Relaxed structures from a DFT study of a free-standing 1.49 nm thick (0001) film of Ru (P63/mmc); 7 atomic layers

They can include metastable forms, forms that only their symmetry keeps from distorting, and reference structures, such as a clean host or a free molecule. Many lattices were held, and may come from another functional.

A film (7 Ru atoms), relaxed in PBEsol:
7
Lattice="2.7086 0 0 1.3543 2.3458 0 0 0 27.8" pbc="T T F"
Ru 1.354 0.782 7.614
Ru 2.709 1.564 9.655
Ru 1.354 0.782 11.77
Ru 2.709 1.564 13.9
Ru 1.354 0.782 16.03
Ru 2.709 1.564 18.145
Ru 1.354 0.782 20.186

A film (7 Ru atoms), relaxed in r2SCAN:
7
Lattice="2.7086 0 0 1.3543 2.3458 0 0 0 27.8" pbc="T T F"
Ru 1.354 0.782 7.573
Ru 2.709 1.564 9.62
Ru 1.354 0.782 11.758
Ru 2.709 1.564 13.9
Ru 1.354 0.782 16.042
Ru 2.709 1.564 18.18
Ru 1.354 0.782 20.227
